Relaxed structures from a DFT study of EtCpH adsorbed on Ru/Si-terminated CsCl-type RuSi(110)

They can include metastable forms and reference structures, such as a clean host or a free molecule. Learned potentials proposed many of the starting structures, and made any amorphous part.

A slab (C7H10Ru32Si32), relaxed in rev-vdW-DF2 with the first 32 atoms held:
81
Lattice="10.1525 0 0 -3.3842 9.5719 0 0 0 25" pbc="T T F"
Ru 0.846 1.196 6
Si 3.384 1.196 6
Ru 5.922 1.196 6
Si 8.46 1.196 6
Si 0 3.59 6
Ru 2.538 3.59 6
Si 5.076 3.59 6
Ru 7.614 3.59 6
Ru -0.846 5.982 6
Si 1.692 5.982 6
Ru 4.23 5.982 6
Si 6.768 5.982 6
Si -1.692 8.375 6
Ru 0.846 8.375 6
Si 3.384 8.375 6
Ru 5.922 8.375 6
Si 0 0 8.072
Ru 2.538 0 8.072
Si 5.076 0 8.072
Ru 7.614 0 8.072
Ru -0.846 2.393 8.072
Si 1.692 2.393 8.072
Ru 4.23 2.393 8.072
Si 6.768 2.393 8.072
Si -1.692 4.786 8.072
Ru 0.846 4.786 8.072
Si 3.384 4.786 8.072
Ru 5.922 4.786 8.072
Ru -2.538 7.179 8.072
Si 0 7.179 8.072
Ru 2.538 7.179 8.072
Si 5.076 7.179 8.072
Ru 0.843 1.191 10.086
Ru 5.957 1.174 10.126
Ru 2.535 3.599 10.088
Ru 7.615 3.581 10.085
Ru -0.835 5.983 10.088
Ru 4.195 6.007 10.123
Ru 0.883 8.346 10.134
Ru 5.884 8.403 10.125
Si 3.363 1.213 10.184
Si 8.462 1.202 10.204
Si -0.001 3.586 10.159
Si 5.076 3.588 10.171
Si 1.69 5.979 10.209
Si 6.79 5.971 10.181
Si -1.694 8.378 10.175
Si 3.382 8.37 10.251
Si 5.01 0.057 12.135
Ru -0.828 2.407 12.12
Ru 4.231 2.424 12.118
Ru 0.826 4.764 12.126
Ru 5.922 4.767 12.11
Ru -2.522 7.192 12.112
Ru -0.863 9.56 12.123
Si 3.386 4.787 12.248
Si 5.122 7.145 12.151
Si 10.15 0.001 12.267
Si 1.713 2.378 12.275
Si 6.787 2.413 12.255
Si 8.437 4.797 12.28
Si -0.006 7.167 12.251
Ru 2.577 7.183 12.337
Ru 4.204 9.541 12.318
H 1.044 5.076 14.418
C 2.378 8.143 14.421
C 3.19 9.397 14.362
C 4.559 9.058 14.526
H 6.143 0.786 14.646
H 5.471 7.015 14.593
C 3.232 7.045 14.68
H 1.324 8.175 14.701
H 8.669 0.204 14.909
C 4.621 7.61 14.972
H 3.481 4.943 15.066
C 1.39 5.376 15.431
C 2.855 5.784 15.421
H 0.728 6.19 15.766
H 1.232 4.508 16.086
H 4.738 7.607 16.077
H 3.173 5.946 16.471

A slab (C7H10Ru32Si32), relaxed in rev-vdW-DF2 with the first 32 atoms held:
81
Lattice="10.1525 0 0 -3.3842 9.5719 0 0 0 25" pbc="T T F"
Ru 0.846 1.196 6
Si 3.384 1.196 6
Ru 5.922 1.196 6
Si 8.46 1.196 6
Si 0 3.59 6
Ru 2.538 3.59 6
Si 5.076 3.59 6
Ru 7.614 3.59 6
Ru -0.846 5.982 6
Si 1.692 5.982 6
Ru 4.23 5.982 6
Si 6.768 5.982 6
Si -1.692 8.375 6
Ru 0.846 8.375 6
Si 3.384 8.375 6
Ru 5.922 8.375 6
Si 0 0 8.072
Ru 2.538 0 8.072
Si 5.076 0 8.072
Ru 7.614 0 8.072
Ru -0.846 2.393 8.072
Si 1.692 2.393 8.072
Ru 4.23 2.393 8.072
Si 6.768 2.393 8.072
Si -1.692 4.786 8.072
Ru 0.846 4.786 8.072
Si 3.384 4.786 8.072
Ru 5.922 4.786 8.072
Ru -2.538 7.179 8.072
Si 0 7.179 8.072
Ru 2.538 7.179 8.072
Si 5.076 7.179 8.072
Ru 0.851 1.201 10.086
Ru 5.885 1.22 10.128
Ru 2.575 3.563 10.124
Ru 7.579 3.618 10.13
Ru -0.854 5.978 10.086
Ru 4.267 5.956 10.123
Ru 0.846 8.383 10.085
Ru 5.92 8.368 10.084
Si 3.381 1.192 10.21
Si 8.483 1.18 10.183
Si 0.002 3.587 10.173
Si 5.077 3.593 10.248
Si 1.672 5.995 10.182
Si 6.773 5.987 10.213
Si -1.692 8.377 10.158
Si 3.385 8.375 10.171
Si 6.837 2.341 12.129
Ru -0.826 2.407 12.121
Ru 0.83 4.773 12.113
Ru -2.518 7.212 12.12
Ru 2.541 7.197 12.112
Ru 4.226 9.544 12.119
Ru -0.866 9.55 12.122
Si 3.341 4.819 12.152
Si 5.08 7.178 12.25
Si 10.132 0.017 12.291
Si 1.693 2.385 12.267
Ru 4.247 2.432 12.32
Si -1.682 4.815 12.259
Ru 5.893 4.77 12.331
Si 0.017 7.163 12.297
Si 1.669 9.552 12.254
C 5.26 2.549 14.364
C 6.119 3.771 14.392
C 3.91 2.948 14.539
C 5.311 4.91 14.638
H 3.076 5.028 14.613
H 5.655 1.574 14.653
H 7.173 3.713 14.672
H 3.154 2.263 14.925
H 6.823 6.409 14.894
C 3.911 4.402 14.977
H 5.178 7.011 15.105
C 5.838 6.152 15.32
H 3.816 4.404 16.082
C 5.972 5.981 16.841
H 6.617 5.123 17.087
H 4.997 5.824 17.325
H 6.42 6.882 17.284

A slab (C7H10Ru32Si32), relaxed in rev-vdW-DF2 with the first 32 atoms held:
81
Lattice="10.1525 0 0 -3.3842 9.5719 0 0 0 25" pbc="T T F"
Ru 0.846 1.196 6
Si 3.384 1.196 6
Ru 5.922 1.196 6
Si 8.46 1.196 6
Si 0 3.59 6
Ru 2.538 3.59 6
Si 5.076 3.59 6
Ru 7.614 3.59 6
Ru -0.846 5.982 6
Si 1.692 5.982 6
Ru 4.23 5.982 6
Si 6.768 5.982 6
Si -1.692 8.375 6
Ru 0.846 8.375 6
Si 3.384 8.375 6
Ru 5.922 8.375 6
Si 0 0 8.072
Ru 2.538 0 8.072
Si 5.076 0 8.072
Ru 7.614 0 8.072
Ru -0.846 2.393 8.072
Si 1.692 2.393 8.072
Ru 4.23 2.393 8.072
Si 6.768 2.393 8.072
Si -1.692 4.786 8.072
Ru 0.846 4.786 8.072
Si 3.384 4.786 8.072
Ru 5.922 4.786 8.072
Ru -2.538 7.179 8.072
Si 0 7.179 8.072
Ru 2.538 7.179 8.072
Si 5.076 7.179 8.072
Ru 0.809 1.22 10.124
Ru 5.96 1.167 10.132
Ru 2.533 3.585 10.085
Ru 7.654 3.565 10.127
Ru -0.846 5.974 10.084
Ru 4.232 5.99 10.083
Ru 0.854 8.38 10.086
Ru 5.882 8.404 10.128
Si 3.381 1.197 10.175
Si 0.004 3.594 10.209
Si 5.052 3.606 10.18
Si 1.692 5.981 10.157
Si 6.768 5.982 10.169
Si -1.672 8.364 10.18
Si 3.378 8.372 10.215
Si 8.461 1.192 10.251
Ru 2.554 0.009 12.116
Ru 4.211 2.381 12.12
Si 6.7 2.442 12.126
Ru 0.866 4.81 12.121
Ru 5.923 4.81 12.113
Ru 2.519 7.145 12.121
Ru 7.614 7.164 12.109
Si -1.668 4.809 12.246
Si 5.068 7.181 12.239
Si -3.339 9.543 12.162
Si 1.694 2.4 12.265
Ru 9.296 2.353 12.319
Si 3.404 4.77 12.301
Si -0.016 7.193 12.302
Si 1.681 9.542 12.26
Ru 7.641 0.019 12.35
C 7.397 1.074 14.373
C 8.28 2.28 14.35
C -0.534 1.852 14.544
H 7.901 3.262 14.636
H 6.346 1.16 14.659
H -3.127 9.332 14.662
C 4.79 9.492 14.659
H 5.562 6.727 14.844
H 0.236 2.523 14.925
H 3.305 7.949 14.927
C 9.581 0.404 15.004
C 4.199 8.333 15.444
C 5.162 7.191 15.757
H 9.658 0.415 16.113
H 4.65 6.405 16.331
H 6.02 7.538 16.352
H 3.836 8.755 16.404

A slab (C7H10Ru32Si32), relaxed in rev-vdW-DF2 with the first 32 atoms held:
81
Lattice="10.1525 0 0 -3.3842 9.5719 0 0 0 25" pbc="T T F"
Ru 0.846 1.196 6
Si 3.384 1.196 6
Ru 5.922 1.196 6
Si 8.46 1.196 6
Si 0 3.59 6
Ru 2.538 3.59 6
Si 5.076 3.59 6
Ru 7.614 3.59 6
Ru -0.846 5.982 6
Si 1.692 5.982 6
Ru 4.23 5.982 6
Si 6.768 5.982 6
Si -1.692 8.375 6
Ru 0.846 8.375 6
Si 3.384 8.375 6
Ru 5.922 8.375 6
Si 0 0 8.072
Ru 2.538 0 8.072
Si 5.076 0 8.072
Ru 7.614 0 8.072
Ru -0.846 2.393 8.072
Si 1.692 2.393 8.072
Ru 4.23 2.393 8.072
Si 6.768 2.393 8.072
Si -1.692 4.786 8.072
Ru 0.846 4.786 8.072
Si 3.384 4.786 8.072
Ru 5.922 4.786 8.072
Ru -2.538 7.179 8.072
Si 0 7.179 8.072
Ru 2.538 7.179 8.072
Si 5.076 7.179 8.072
Ru 0.815 1.215 10.104
Ru 5.927 1.202 10.091
Ru 2.532 3.625 10.078
Ru 7.651 3.564 10.118
Ru -0.825 5.975 10.098
Ru 4.236 5.997 10.084
Ru 0.86 8.375 10.077
Ru 5.927 8.381 10.09
Si 3.365 1.208 10.187
Si 8.452 1.188 10.201
Si 5.063 3.591 10.174
Si 1.706 5.998 10.18
Si 6.753 5.991 10.178
Si -1.695 8.368 10.164
Si 3.39 8.372 10.171
Si 0.023 3.565 10.254
Ru 4.235 2.392 12.121
Ru 5.893 4.774 12.118
Si 8.383 4.827 12.145
Ru 2.548 7.177 12.121
Ru 7.602 7.185 12.126
Ru -0.848 9.532 12.096
Ru 4.221 9.547 12.125
Si 0.014 0.021 12.215
Si 3.333 4.749 12.245
Ru 0.807 4.778 12.219
Si 1.685 9.56 12.225
Ru -0.828 2.41 12.282
Si 6.771 2.387 12.275
Si -0.002 7.165 12.274
Si 5.076 7.157 12.283
Si 1.78 2.318 12.688
C -0.68 3.469 14.381
C 0.414 4.475 14.391
C -0.131 2.168 14.486
C 1.377 2.289 14.617
H 8.445 3.717 14.655
H 4.091 1.675 14.762
H 0.146 5.452 14.807
H 1.962 0.234 14.941
H 9.473 1.309 14.877
H 2.551 4.153 14.924
C 1.548 3.736 15.101
C 2.071 1.213 15.444
C 3.546 1.501 15.71
H 4.031 0.656 16.219
H 1.36 3.757 16.198
H 3.679 2.398 16.333
H 1.538 1.119 16.412

A slab (C7H10Ru32Si32), relaxed in rev-vdW-DF2 with the first 32 atoms held:
81
Lattice="10.1525 0 0 -3.3842 9.5719 0 0 0 25" pbc="T T F"
Ru 0.846 1.196 6
Si 3.384 1.196 6
Ru 5.922 1.196 6
Si 8.46 1.196 6
Si 0 3.59 6
Ru 2.538 3.59 6
Si 5.076 3.59 6
Ru 7.614 3.59 6
Ru -0.846 5.982 6
Si 1.692 5.982 6
Ru 4.23 5.982 6
Si 6.768 5.982 6
Si -1.692 8.375 6
Ru 0.846 8.375 6
Si 3.384 8.375 6
Ru 5.922 8.375 6
Si 0 0 8.072
Ru 2.538 0 8.072
Si 5.076 0 8.072
Ru 7.614 0 8.072
Ru -0.846 2.393 8.072
Si 1.692 2.393 8.072
Ru 4.23 2.393 8.072
Si 6.768 2.393 8.072
Si -1.692 4.786 8.072
Ru 0.846 4.786 8.072
Si 3.384 4.786 8.072
Ru 5.922 4.786 8.072
Ru -2.538 7.179 8.072
Si 0 7.179 8.072
Ru 2.538 7.179 8.072
Si 5.076 7.179 8.072
Ru 0.847 1.198 10.078
Ru 5.928 1.2 10.094
Ru 2.547 3.596 10.095
Ru 7.569 3.623 10.133
Ru -0.85 5.974 10.093
Ru 4.279 5.95 10.136
Ru 0.847 8.375 10.079
Ru 5.913 8.378 10.091
Si 3.381 1.19 10.17
Si 8.464 1.189 10.184
Si 0.008 3.588 10.179
Si 5.069 3.585 10.211
Si 1.684 5.983 10.181
Si 6.776 5.987 10.201
Si -1.692 8.377 10.166
Si 3.381 8.384 10.181
Ru 7.611 0.002 12.141
Ru -0.841 2.396 12.111
Ru 4.214 2.357 12.124
Ru 0.847 4.78 12.132
Ru -2.53 7.202 12.114
Ru 2.535 7.182 12.11
Ru -0.853 9.562 12.111
Si 6.785 2.378 12.21
Si -1.671 4.794 12.236
Si 3.359 4.778 12.234
Si 5.07 7.205 12.208
Si 0.002 0.017 12.293
Si 1.68 2.38 12.282
Ru 5.915 4.771 12.343
Si 0.009 7.183 12.286
Si 1.679 9.546 12.281
H 4.527 2.51 14.513
C 6.089 4.109 14.55
C 5.735 5.478 14.604
H 7.115 3.773 14.712
H 6.464 6.286 14.68
C 4.373 5.59 15.14
C 4.936 3.323 15.16
H 3.838 6.534 15.239
H 2.085 3.292 15.252
H 1.424 5.724 15.265
C 3.894 4.363 15.469
C 2.541 3.997 15.977
H 5.277 2.804 16.076
C 1.598 5.175 16.204
H 0.622 4.826 16.571
H 2.654 3.408 16.906
H 2.008 5.881 16.942
